Relaxed structures from a DFT study of these cases:
- a 2-atom Ni cluster on bare TiN(100)
- a single Ni adatom on bare TiN(100)
- a 3-atom Ni cluster on bare TiN(100)
- a 4-atom Ni cluster on bare TiN(100)
- a 5-atom Ni cluster on bare TiN(100)
- a 6-atom Ni cluster on bare TiN(100)

They can include metastable forms and reference structures, such as a clean host or a free molecule. Learned potentials proposed many of the starting structures, and made any amorphous part.

A slab (N52Ni3Ti52, net moment 0.5 μB), relaxed in RPBE with the first 52 atoms held:
107
Lattice="10.77 0 0 0 10.77 0 0 0 24.9" pbc="T T F"
N 0 0 2
Ti 2.071 0.414 2
N 4.142 0.828 2
Ti 6.214 1.243 2
N 8.285 1.657 2
Ti 10.356 2.071 2
N 1.657 2.485 2
Ti 3.728 2.9 2
N 5.799 3.314 2
Ti 7.87 3.728 2
N 9.942 4.142 2
Ti 1.243 4.556 2
N 3.314 4.971 2
Ti 5.385 5.385 2
N 7.456 5.799 2
Ti 9.527 6.214 2
N 0.828 6.628 2
Ti 2.9 7.042 2
N 4.971 7.456 2
Ti 7.042 7.87 2
N 9.113 8.285 2
Ti 0.414 8.699 2
N 2.485 9.113 2
Ti 4.556 9.527 2
N 6.628 9.942 2
Ti 8.699 10.356 2
Ti 0 0 4.112
N 2.071 0.414 4.112
Ti 4.142 0.828 4.112
N 6.214 1.243 4.112
Ti 8.285 1.657 4.112
N 10.356 2.071 4.112
Ti 1.657 2.485 4.112
N 3.728 2.9 4.112
Ti 5.799 3.314 4.112
N 7.87 3.728 4.112
Ti 9.942 4.142 4.112
N 1.243 4.556 4.112
Ti 3.314 4.971 4.112
N 5.385 5.385 4.112
Ti 7.456 5.799 4.112
N 9.527 6.214 4.112
Ti 0.828 6.628 4.112
N 2.9 7.042 4.112
Ti 4.971 7.456 4.112
N 7.042 7.87 4.112
Ti 9.113 8.285 4.112
N 0.414 8.699 4.112
Ti 2.485 9.113 4.112
N 4.556 9.527 4.112
Ti 6.628 9.942 4.112
N 8.699 10.356 4.112
Ti 2.064 0.421 6.304
N 4.142 0.827 6.296
Ti 6.212 1.243 6.256
N 8.284 1.658 6.295
Ti 10.366 2.067 6.304
N 1.66 2.491 6.314
Ti 3.728 2.896 6.264
N 5.8 3.315 6.276
Ti 7.874 3.729 6.274
N 9.94 4.143 6.297
Ti 1.237 4.554 6.263
N 3.316 4.972 6.273
Ti 5.389 5.388 6.267
N 7.456 5.799 6.275
Ti 9.523 6.214 6.263
N 0.829 6.627 6.275
Ti 2.904 7.041 6.261
N 4.971 7.456 6.274
Ti 7.039 7.867 6.267
N 9.111 8.283 6.274
Ti 0.419 8.7 6.264
N 2.487 9.112 6.296
Ti 4.554 9.527 6.274
N 6.627 9.941 6.276
Ti 8.697 10.359 6.265
N 10.767 10.765 6.311
Ti 4.186 0.822 8.342
Ti 8.24 1.662 8.336
Ti 5.796 3.324 8.301
Ti 9.923 4.181 8.343
Ti 3.326 4.992 8.297
Ti 7.449 5.799 8.303
Ti 0.829 6.628 8.299
Ti 4.978 7.456 8.303
Ti 9.103 8.265 8.299
Ti 2.503 9.074 8.337
Ti 6.632 9.932 8.302
N 2.106 0.381 8.361
N 10.313 2.091 8.361
Ti 1.708 2.559 8.414
Ti 10.721 10.7 8.39
N 6.212 1.243 8.491
N 3.736 2.917 8.456
N 7.86 3.737 8.469
N 1.254 4.57 8.456
N 5.389 5.387 8.477
N 9.524 6.216 8.486
N 2.904 7.039 8.484
N 7.039 7.869 8.477
N 0.405 8.688 8.465
N 4.567 9.518 8.469
N 8.692 10.341 8.466
Ni 1.856 0.629 10.17
Ni 10.638 1.956 10.17
Ni 1.023 1.533 12.08

A slab (N52Ni4Ti52), relaxed in r2SCAN+rVV10 with the first 52 atoms held:
108
Lattice="10.77 0 0 0 10.77 0 0 0 24.9" pbc="T T F"
N 0 0 2
Ti 2.071 0.414 2
N 4.142 0.828 2
Ti 6.214 1.243 2
N 8.285 1.657 2
Ti 10.356 2.071 2
N 1.657 2.485 2
Ti 3.728 2.9 2
N 5.799 3.314 2
Ti 7.87 3.728 2
N 9.942 4.142 2
Ti 1.243 4.556 2
N 3.314 4.971 2
Ti 5.385 5.385 2
N 7.456 5.799 2
Ti 9.527 6.214 2
N 0.828 6.628 2
Ti 2.9 7.042 2
N 4.971 7.456 2
Ti 7.042 7.87 2
N 9.113 8.285 2
Ti 0.414 8.699 2
N 2.485 9.113 2
Ti 4.556 9.527 2
N 6.628 9.942 2
Ti 8.699 10.356 2
Ti 0 0 4.112
N 2.071 0.414 4.112
Ti 4.142 0.828 4.112
N 6.214 1.243 4.112
Ti 8.285 1.657 4.112
N 10.356 2.071 4.112
Ti 1.657 2.485 4.112
N 3.728 2.9 4.112
Ti 5.799 3.314 4.112
N 7.87 3.728 4.112
Ti 9.942 4.142 4.112
N 1.243 4.556 4.112
Ti 3.314 4.971 4.112
N 5.385 5.385 4.112
Ti 7.456 5.799 4.112
N 9.527 6.214 4.112
Ti 0.828 6.628 4.112
N 2.9 7.042 4.112
Ti 4.971 7.456 4.112
N 7.042 7.87 4.112
Ti 9.113 8.285 4.112
N 0.414 8.699 4.112
Ti 2.485 9.113 4.112
N 4.556 9.527 4.112
Ti 6.628 9.942 4.112
N 8.699 10.356 4.112
Ti 2.07 0.41 6.234
Ti 6.215 1.242 6.22
N 8.284 1.658 6.236
Ti 10.357 2.067 6.218
Ti 3.728 2.889 6.209
N 5.8 3.315 6.237
Ti 7.87 3.728 6.215
N 9.941 4.141 6.237
Ti 1.242 4.567 6.209
Ti 5.384 5.389 6.218
N 7.457 5.798 6.236
Ti 9.526 6.214 6.22
Ti 2.901 7.046 6.234
Ti 7.042 7.871 6.22
N 9.113 8.285 6.25
N 2.485 9.113 6.228
N 6.628 9.941 6.25
Ti 8.698 10.356 6.22
N 10.764 0 6.264
N 4.148 0.83 6.263
N 1.656 2.488 6.253
N 3.315 4.968 6.253
N 0.823 6.627 6.263
N 4.977 7.456 6.264
Ti 0.416 8.699 6.25
Ti 4.554 9.528 6.25
Ti 8.27 1.671 8.234
Ti 5.808 3.329 8.233
Ti 9.933 4.127 8.233
Ti 7.471 5.785 8.234
Ti 10.697 0.033 8.304
N 2.059 0.474 8.26
Ti 4.197 0.884 8.301
Ti 1.648 2.515 8.27
Ti 3.322 4.941 8.27
Ti 0.774 6.572 8.301
N 2.911 6.982 8.26
Ti 5.044 7.423 8.304
Ti 9.091 8.277 8.253
Ti 2.485 9.113 8.287
Ti 6.65 9.949 8.253
N 6.224 1.253 8.39
N 10.339 2.083 8.378
N 3.74 2.909 8.38
N 7.87 3.728 8.385
N 1.23 4.547 8.38
N 5.402 5.374 8.378
N 9.517 6.203 8.39
N 7.048 7.862 8.397
N 0.361 8.689 8.39
N 4.609 9.537 8.39
N 8.693 10.364 8.397
Ni 2.109 0.214 10.018
Ni 2.862 7.243 10.018
Ni 1.119 8.839 10.118
Ni 3.853 9.388 10.118

A slab (N52Ni4Ti52), relaxed in r2SCAN+rVV10 with the first 52 atoms held:
108
Lattice="10.77 0 0 0 10.77 0 0 0 24.9" pbc="T T F"
N 0 0 2
Ti 2.071 0.414 2
N 4.142 0.828 2
Ti 6.214 1.243 2
N 8.285 1.657 2
Ti 10.356 2.071 2
N 1.657 2.485 2
Ti 3.728 2.9 2
N 5.799 3.314 2
Ti 7.87 3.728 2
N 9.942 4.142 2
Ti 1.243 4.556 2
N 3.314 4.971 2
Ti 5.385 5.385 2
N 7.456 5.799 2
Ti 9.527 6.214 2
N 0.828 6.628 2
Ti 2.9 7.042 2
N 4.971 7.456 2
Ti 7.042 7.87 2
N 9.113 8.285 2
Ti 0.414 8.699 2
N 2.485 9.113 2
Ti 4.556 9.527 2
N 6.628 9.942 2
Ti 8.699 10.356 2
Ti 0 0 4.112
N 2.071 0.414 4.112
Ti 4.142 0.828 4.112
N 6.214 1.243 4.112
Ti 8.285 1.657 4.112
N 10.356 2.071 4.112
Ti 1.657 2.485 4.112
N 3.728 2.9 4.112
Ti 5.799 3.314 4.112
N 7.87 3.728 4.112
Ti 9.942 4.142 4.112
N 1.243 4.556 4.112
Ti 3.314 4.971 4.112
N 5.385 5.385 4.112
Ti 7.456 5.799 4.112
N 9.527 6.214 4.112
Ti 0.828 6.628 4.112
N 2.9 7.042 4.112
Ti 4.971 7.456 4.112
N 7.042 7.87 4.112
Ti 9.113 8.285 4.112
N 0.414 8.699 4.112
Ti 2.485 9.113 4.112
N 4.556 9.527 4.112
Ti 6.628 9.942 4.112
N 8.699 10.356 4.112
N 0.001 -0.001 6.236
Ti 2.072 0.414 6.218
Ti 6.213 1.249 6.246
Ti 10.351 2.071 6.212
Ti 3.734 2.9 6.246
N 5.799 3.314 6.241
Ti 7.865 3.728 6.246
Ti 1.247 4.557 6.212
Ti 5.386 5.379 6.247
Ti 9.526 6.213 6.218
N 0.828 6.628 6.236
Ti 2.9 7.041 6.217
Ti 7.042 7.866 6.212
N 9.114 8.286 6.236
Ti 0.414 8.699 6.217
N 2.485 9.112 6.236
Ti 4.556 9.532 6.212
Ti 8.699 10.357 6.218
N 4.139 0.824 6.264
N 8.289 1.653 6.264
N 1.656 2.485 6.252
N 9.942 4.143 6.251
N 3.309 4.974 6.264
N 7.46 5.804 6.264
N 4.97 7.457 6.252
N 6.628 9.941 6.251
Ti 0.812 6.641 8.234
Ti 9.126 8.301 8.234
Ti 2.473 9.097 8.234
Ti 0.017 10.757 8.234
Ti 4.094 0.757 8.305
N 6.225 1.183 8.311
Ti 8.356 1.609 8.305
Ti 1.631 2.477 8.259
N 3.669 2.888 8.31
Ti 5.799 3.314 8.306
N 7.93 3.739 8.31
Ti 9.968 4.15 8.259
Ti 3.243 5.019 8.305
N 5.373 5.445 8.311
Ti 7.504 5.871 8.306
Ti 4.963 7.482 8.259
Ti 6.636 9.915 8.259
N 2.06 0.401 8.385
N 10.364 2.061 8.388
N 1.235 4.567 8.388
N 9.539 6.227 8.385
N 2.886 7.053 8.385
N 7.052 7.878 8.388
N 0.414 8.699 8.387
N 4.546 9.52 8.388
N 8.712 10.345 8.385
Ni 6.131 1.666 10.058
Ni 4.149 2.983 10.057
Ni 7.449 3.645 10.057
Ni 5.467 4.961 10.058

A slab (N52Ni4Ti52, net moment 0.9 μB), relaxed in r2SCAN+rVV10 with the first 52 atoms held:
108
Lattice="10.77 0 0 0 10.77 0 0 0 24.9" pbc="T T F"
N 0 0 2
Ti 2.071 0.414 2
N 4.142 0.828 2
Ti 6.214 1.243 2
N 8.285 1.657 2
Ti 10.356 2.071 2
N 1.657 2.485 2
Ti 3.728 2.9 2
N 5.799 3.314 2
Ti 7.87 3.728 2
N 9.942 4.142 2
Ti 1.243 4.556 2
N 3.314 4.971 2
Ti 5.385 5.385 2
N 7.456 5.799 2
Ti 9.527 6.214 2
N 0.828 6.628 2
Ti 2.9 7.042 2
N 4.971 7.456 2
Ti 7.042 7.87 2
N 9.113 8.285 2
Ti 0.414 8.699 2
N 2.485 9.113 2
Ti 4.556 9.527 2
N 6.628 9.942 2
Ti 8.699 10.356 2
Ti 0 0 4.112
N 2.071 0.414 4.112
Ti 4.142 0.828 4.112
N 6.214 1.243 4.112
Ti 8.285 1.657 4.112
N 10.356 2.071 4.112
Ti 1.657 2.485 4.112
N 3.728 2.9 4.112
Ti 5.799 3.314 4.112
N 7.87 3.728 4.112
Ti 9.942 4.142 4.112
N 1.243 4.556 4.112
Ti 3.314 4.971 4.112
N 5.385 5.385 4.112
Ti 7.456 5.799 4.112
N 9.527 6.214 4.112
Ti 0.828 6.628 4.112
N 2.9 7.042 4.112
Ti 4.971 7.456 4.112
N 7.042 7.87 4.112
Ti 9.113 8.285 4.112
N 0.414 8.699 4.112
Ti 2.485 9.113 4.112
N 4.556 9.527 4.112
Ti 6.628 9.942 4.112
N 8.699 10.356 4.112
Ti 2.08 0.413 6.242
Ti 6.216 1.24 6.219
N 8.286 1.658 6.237
Ti 10.356 2.075 6.226
Ti 3.725 2.896 6.215
N 5.801 3.314 6.239
Ti 7.875 3.728 6.22
N 9.941 4.143 6.237
Ti 1.24 4.559 6.222
Ti 5.385 5.386 6.219
N 7.456 5.798 6.235
Ti 9.523 6.208 6.217
Ti 2.91 7.048 6.241
Ti 7.037 7.873 6.216
N 9.112 8.284 6.237
Ti 0.415 8.696 6.208
Ti 8.703 10.36 6.209
N 10.769 0.003 6.252
N 4.146 0.833 6.268
N 1.657 2.486 6.255
N 3.314 4.97 6.254
N 0.827 6.624 6.251
N 4.975 7.453 6.269
N 2.476 9.111 6.265
Ti 4.544 9.525 6.254
N 6.631 9.943 6.254
Ti 8.28 1.667 8.236
Ti 5.812 3.33 8.235
Ti 9.936 4.137 8.238
Ti 7.473 5.791 8.234
Ti 9.11 8.279 8.23
Ti 10.723 0.011 8.266
N 2.033 0.454 8.307
Ti 4.194 0.893 8.317
Ti 1.641 2.513 8.261
Ti 3.316 4.938 8.258
Ti 0.791 6.599 8.266
N 2.88 6.991 8.307
Ti 5.039 7.416 8.318
N 0.382 8.692 8.33
N 4.624 9.54 8.258
Ti 6.674 9.949 8.268
N 6.226 1.256 8.38
N 10.347 2.081 8.385
N 3.737 2.904 8.391
N 7.874 3.728 8.389
N 1.234 4.551 8.392
N 5.398 5.38 8.388
N 9.52 6.21 8.395
N 7.053 7.861 8.378
Ti 2.383 9.094 8.354
N 8.701 10.358 8.399
Ni 4.308 9.479 10.025
Ni 2.336 0.023 10.064
Ni 2.992 7.508 10.065
Ni 2.751 9.168 11.624

A slab (N52Ni4Ti52), relaxed in RPBE with the first 52 atoms held:
108
Lattice="10.77 0 0 0 10.77 0 0 0 24.9" pbc="T T F"
N 0 0 2
Ti 2.071 0.414 2
N 4.142 0.828 2
Ti 6.214 1.243 2
N 8.285 1.657 2
Ti 10.356 2.071 2
N 1.657 2.485 2
Ti 3.728 2.9 2
N 5.799 3.314 2
Ti 7.87 3.728 2
N 9.942 4.142 2
Ti 1.243 4.556 2
N 3.314 4.971 2
Ti 5.385 5.385 2
N 7.456 5.799 2
Ti 9.527 6.214 2
N 0.828 6.628 2
Ti 2.9 7.042 2
N 4.971 7.456 2
Ti 7.042 7.87 2
N 9.113 8.285 2
Ti 0.414 8.699 2
N 2.485 9.113 2
Ti 4.556 9.527 2
N 6.628 9.942 2
Ti 8.699 10.356 2
Ti 0 0 4.112
N 2.071 0.414 4.112
Ti 4.142 0.828 4.112
N 6.214 1.243 4.112
Ti 8.285 1.657 4.112
N 10.356 2.071 4.112
Ti 1.657 2.485 4.112
N 3.728 2.9 4.112
Ti 5.799 3.314 4.112
N 7.87 3.728 4.112
Ti 9.942 4.142 4.112
N 1.243 4.556 4.112
Ti 3.314 4.971 4.112
N 5.385 5.385 4.112
Ti 7.456 5.799 4.112
N 9.527 6.214 4.112
Ti 0.828 6.628 4.112
N 2.9 7.042 4.112
Ti 4.971 7.456 4.112
N 7.042 7.87 4.112
Ti 9.113 8.285 4.112
N 0.414 8.699 4.112
Ti 2.485 9.113 4.112
N 4.556 9.527 4.112
Ti 6.628 9.942 4.112
N 8.699 10.356 4.112
Ti 2.07 0.411 6.272
N 4.146 0.828 6.303
Ti 6.216 1.241 6.264
N 8.284 1.657 6.272
Ti 10.356 2.067 6.262
N 1.656 2.487 6.291
Ti 3.729 2.89 6.251
N 5.8 3.314 6.273
Ti 7.87 3.728 6.257
N 9.941 4.142 6.273
Ti 1.242 4.566 6.251
N 3.315 4.969 6.291
Ti 5.385 5.389 6.262
N 7.457 5.799 6.272
Ti 9.525 6.215 6.264
N 0.825 6.628 6.304
Ti 2.901 7.046 6.272
N 4.976 7.457 6.305
Ti 7.043 7.871 6.266
N 9.114 8.285 6.287
Ti 0.416 8.699 6.292
N 2.485 9.113 6.279
Ti 4.554 9.527 6.292
N 6.627 9.941 6.287
Ti 8.698 10.355 6.266
N 10.765 10.769 6.305
N 2.06 0.469 8.343
Ti 8.271 1.67 8.299
Ti 1.646 2.521 8.335
Ti 5.809 3.327 8.297
Ti 9.932 4.129 8.297
Ti 3.325 4.936 8.335
Ti 7.47 5.786 8.299
N 2.911 6.987 8.344
Ti 9.091 8.278 8.319
Ti 6.65 9.949 8.319
Ti 10.7 0.029 8.368
Ti 4.195 0.88 8.364
Ti 0.775 6.576 8.364
Ti 5.041 7.427 8.368
Ti 2.486 9.113 8.381
N 6.225 1.253 8.478
N 10.339 2.084 8.464
N 3.74 2.909 8.466
N 7.87 3.728 8.472
N 1.231 4.547 8.465
N 5.402 5.372 8.463
N 9.516 6.203 8.478
N 7.049 7.863 8.486
N 0.366 8.69 8.5
N 4.605 9.536 8.5
N 8.691 10.364 8.486
Ni 2.096 0.283 10.15
Ni 2.875 7.176 10.151
Ni 1.131 8.843 10.285
Ni 3.839 9.386 10.286

A slab (N52Ni4Ti52), relaxed in RPBE with the first 52 atoms held:
108
Lattice="10.77 0 0 0 10.77 0 0 0 24.9" pbc="T T F"
N 0 0 2
Ti 2.071 0.414 2
N 4.142 0.828 2
Ti 6.214 1.243 2
N 8.285 1.657 2
Ti 10.356 2.071 2
N 1.657 2.485 2
Ti 3.728 2.9 2
N 5.799 3.314 2
Ti 7.87 3.728 2
N 9.942 4.142 2
Ti 1.243 4.556 2
N 3.314 4.971 2
Ti 5.385 5.385 2
N 7.456 5.799 2
Ti 9.527 6.214 2
N 0.828 6.628 2
Ti 2.9 7.042 2
N 4.971 7.456 2
Ti 7.042 7.87 2
N 9.113 8.285 2
Ti 0.414 8.699 2
N 2.485 9.113 2
Ti 4.556 9.527 2
N 6.628 9.942 2
Ti 8.699 10.356 2
Ti 0 0 4.112
N 2.071 0.414 4.112
Ti 4.142 0.828 4.112
N 6.214 1.243 4.112
Ti 8.285 1.657 4.112
N 10.356 2.071 4.112
Ti 1.657 2.485 4.112
N 3.728 2.9 4.112
Ti 5.799 3.314 4.112
N 7.87 3.728 4.112
Ti 9.942 4.142 4.112
N 1.243 4.556 4.112
Ti 3.314 4.971 4.112
N 5.385 5.385 4.112
Ti 7.456 5.799 4.112
N 9.527 6.214 4.112
Ti 0.828 6.628 4.112
N 2.9 7.042 4.112
Ti 4.971 7.456 4.112
N 7.042 7.87 4.112
Ti 9.113 8.285 4.112
N 0.414 8.699 4.112
Ti 2.485 9.113 4.112
N 4.556 9.527 4.112
Ti 6.628 9.942 4.112
N 8.699 10.356 4.112
N 0 0.003 6.29
Ti 2.078 0.413 6.287
N 4.145 0.832 6.31
Ti 6.217 1.241 6.263
N 8.286 1.659 6.273
Ti 10.356 2.075 6.273
N 1.657 2.485 6.294
Ti 3.726 2.897 6.26
N 5.801 3.315 6.274
Ti 7.875 3.729 6.264
N 9.941 4.142 6.274
Ti 1.24 4.558 6.269
N 3.313 4.971 6.293
Ti 5.385 5.386 6.265
N 7.457 5.798 6.272
Ti 9.524 6.207 6.262
N 0.828 6.625 6.289
Ti 2.907 7.047 6.285
N 4.974 7.454 6.311
Ti 7.038 7.872 6.26
N 9.112 8.284 6.272
Ti 0.415 8.696 6.252
N 2.478 9.111 6.305
Ti 4.546 9.525 6.298
N 6.63 9.942 6.293
Ti 8.703 10.36 6.252
Ti 10.722 0.011 8.33
Ti 8.28 1.667 8.301
Ti 1.64 2.515 8.329
Ti 5.812 3.33 8.3
Ti 9.934 4.137 8.304
Ti 3.316 4.937 8.326
Ti 7.473 5.791 8.299
Ti 0.789 6.599 8.331
Ti 9.108 8.279 8.293
N 4.615 9.538 8.339
Ti 6.675 9.949 8.336
N 2.038 0.449 8.411
Ti 4.192 0.894 8.38
N 2.882 6.998 8.411
Ti 5.038 7.413 8.382
N 0.383 8.692 8.41
Ti 2.395 9.096 8.418
N 6.226 1.256 8.466
N 10.347 2.081 8.472
N 3.736 2.905 8.483
N 7.874 3.728 8.477
N 1.233 4.552 8.481
N 5.397 5.379 8.477
N 9.52 6.211 8.485
N 7.053 7.861 8.464
N 8.701 10.358 8.489
Ni 4.348 9.486 10.147
Ni 2.307 0.009 10.211
Ni 2.961 7.508 10.21
Ni 2.819 9.18 11.854

A slab (N52Ni5Ti52, net moment 1 μB), relaxed in r2SCAN+rVV10 with the first 52 atoms held:
109
Lattice="10.77 0 0 0 10.77 0 0 0 24.9" pbc="T T F"
N 0 0 2
Ti 2.071 0.414 2
N 4.142 0.828 2
Ti 6.214 1.243 2
N 8.285 1.657 2
Ti 10.356 2.071 2
N 1.657 2.485 2
Ti 3.728 2.9 2
N 5.799 3.314 2
Ti 7.87 3.728 2
N 9.942 4.142 2
Ti 1.243 4.556 2
N 3.314 4.971 2
Ti 5.385 5.385 2
N 7.456 5.799 2
Ti 9.527 6.214 2
N 0.828 6.628 2
Ti 2.9 7.042 2
N 4.971 7.456 2
Ti 7.042 7.87 2
N 9.113 8.285 2
Ti 0.414 8.699 2
N 2.485 9.113 2
Ti 4.556 9.527 2
N 6.628 9.942 2
Ti 8.699 10.356 2
Ti 0 0 4.112
N 2.071 0.414 4.112
Ti 4.142 0.828 4.112
N 6.214 1.243 4.112
Ti 8.285 1.657 4.112
N 10.356 2.071 4.112
Ti 1.657 2.485 4.112
N 3.728 2.9 4.112
Ti 5.799 3.314 4.112
N 7.87 3.728 4.112
Ti 9.942 4.142 4.112
N 1.243 4.556 4.112
Ti 3.314 4.971 4.112
N 5.385 5.385 4.112
Ti 7.456 5.799 4.112
N 9.527 6.214 4.112
Ti 0.828 6.628 4.112
N 2.9 7.042 4.112
Ti 4.971 7.456 4.112
N 7.042 7.87 4.112
Ti 9.113 8.285 4.112
N 0.414 8.699 4.112
Ti 2.485 9.113 4.112
N 4.556 9.527 4.112
Ti 6.628 9.942 4.112
N 8.699 10.356 4.112
Ti 2.066 0.412 6.214
N 4.145 0.827 6.237
Ti 6.214 1.24 6.213
N 8.283 1.656 6.248
Ti 3.728 2.906 6.209
N 5.8 3.314 6.235
Ti 7.873 3.726 6.217
Ti 1.241 4.545 6.224
Ti 5.384 5.388 6.216
N 7.452 5.801 6.247
Ti 9.527 6.213 6.234
N 0.828 6.63 6.221
Ti 2.901 7.041 6.247
N 4.972 7.455 6.247
Ti 7.039 7.872 6.221
Ti 0.414 8.701 6.231
Ti 4.556 9.522 6.22
N 6.628 9.942 6.237
Ti 8.704 10.355 6.219
N 0 0.003 6.263
Ti 10.361 2.084 6.252
N 1.662 2.479 6.265
N 9.933 4.143 6.267
N 3.321 4.973 6.261
N 9.107 8.285 6.266
N 2.488 9.114 6.263
Ti 4.162 0.833 8.233
Ti 5.803 3.307 8.232
N 1.274 4.546 8.226
Ti 7.422 5.796 8.249
Ti 6.613 9.946 8.236
Ti 10.76 0 8.298
Ti 8.246 1.633 8.253
N 10.314 2.03 8.344
Ti 1.734 2.459 8.329
Ti 9.862 4.149 8.34
Ti 3.375 4.955 8.303
Ti 0.833 6.627 8.274
Ti 4.99 7.463 8.252
Ti 9.044 8.303 8.303
N 0.405 8.753 8.268
Ti 2.54 9.162 8.297
N 2.094 0.421 8.369
N 6.209 1.241 8.39
N 3.744 2.891 8.38
N 7.853 3.727 8.375
N 5.391 5.38 8.396
N 9.476 6.203 8.398
N 2.946 7.047 8.414
N 7.033 7.877 8.399
N 4.565 9.534 8.393
N 8.676 10.356 8.375
Ni 0.458 8.454 10.027
Ni 10.687 2.543 10.062
Ni 1.146 4.55 10.067
Ni 10.28 6.283 10.137
Ni 2.128 6.772 10.141

A slab (N52Ni5Ti52, net moment 1.6 μB), relaxed in r2SCAN+rVV10 with the first 52 atoms held:
109
Lattice="10.77 0 0 0 10.77 0 0 0 24.9" pbc="T T F"
N 0 0 2
Ti 2.071 0.414 2
N 4.142 0.828 2
Ti 6.214 1.243 2
N 8.285 1.657 2
Ti 10.356 2.071 2
N 1.657 2.485 2
Ti 3.728 2.9 2
N 5.799 3.314 2
Ti 7.87 3.728 2
N 9.942 4.142 2
Ti 1.243 4.556 2
N 3.314 4.971 2
Ti 5.385 5.385 2
N 7.456 5.799 2
Ti 9.527 6.214 2
N 0.828 6.628 2
Ti 2.9 7.042 2
N 4.971 7.456 2
Ti 7.042 7.87 2
N 9.113 8.285 2
Ti 0.414 8.699 2
N 2.485 9.113 2
Ti 4.556 9.527 2
N 6.628 9.942 2
Ti 8.699 10.356 2
Ti 0 0 4.112
N 2.071 0.414 4.112
Ti 4.142 0.828 4.112
N 6.214 1.243 4.112
Ti 8.285 1.657 4.112
N 10.356 2.071 4.112
Ti 1.657 2.485 4.112
N 3.728 2.9 4.112
Ti 5.799 3.314 4.112
N 7.87 3.728 4.112
Ti 9.942 4.142 4.112
N 1.243 4.556 4.112
Ti 3.314 4.971 4.112
N 5.385 5.385 4.112
Ti 7.456 5.799 4.112
N 9.527 6.214 4.112
Ti 0.828 6.628 4.112
N 2.9 7.042 4.112
Ti 4.971 7.456 4.112
N 7.042 7.87 4.112
Ti 9.113 8.285 4.112
N 0.414 8.699 4.112
Ti 2.485 9.113 4.112
N 4.556 9.527 4.112
Ti 6.628 9.942 4.112
N 8.699 10.356 4.112
Ti 2.072 0.409 6.212
N 4.144 0.829 6.238
Ti 6.213 1.243 6.22
N 8.284 1.657 6.238
Ti 10.355 2.076 6.212
Ti 3.729 2.898 6.219
N 5.8 3.313 6.238
Ti 7.869 3.727 6.219
Ti 1.245 4.554 6.232
Ti 5.38 5.384 6.212
Ti 9.525 6.211 6.232
N 0.828 6.628 6.246
Ti 2.902 7.044 6.232
Ti 7.047 7.871 6.212
Ti 0.412 8.701 6.232
Ti 4.558 9.528 6.219
N 6.627 9.943 6.238
Ti 8.698 10.358 6.219
N 10.769 0.004 6.254
N 1.658 2.482 6.254
N 9.939 4.139 6.266
N 3.317 4.968 6.266
N 7.453 5.798 6.254
N 4.974 7.457 6.254
N 9.11 8.288 6.266
N 2.488 9.116 6.266
Ti 4.153 0.839 8.237
Ti 8.274 1.646 8.237
Ti 5.81 3.303 8.237
Ti 6.617 9.953 8.237
Ti 10.76 0.031 8.262
Ti 1.667 2.454 8.261
Ti 9.904 4.086 8.311
N 1.254 4.5 8.287
Ti 3.37 4.933 8.311
Ti 7.425 5.79 8.261
N 9.471 6.203 8.287
Ti 0.828 6.627 8.306
N 2.956 7.053 8.287
Ti 5.002 7.466 8.262
Ti 9.057 8.323 8.312
N 0.403 8.755 8.287
Ti 2.524 9.17 8.312
N 2.08 0.42 8.389
N 6.213 1.243 8.39
N 10.347 2.065 8.389
N 3.74 2.889 8.386
N 7.86 3.716 8.386
N 5.391 5.376 8.389
N 7.036 7.879 8.389
N 4.567 9.539 8.386
N 8.687 10.367 8.386
Ni 1.166 4.95 10.059
Ni 9.92 6.292 10.059
Ni 2.507 6.966 10.059
Ni 0.492 8.307 10.059
Ni 0.829 6.629 11.651
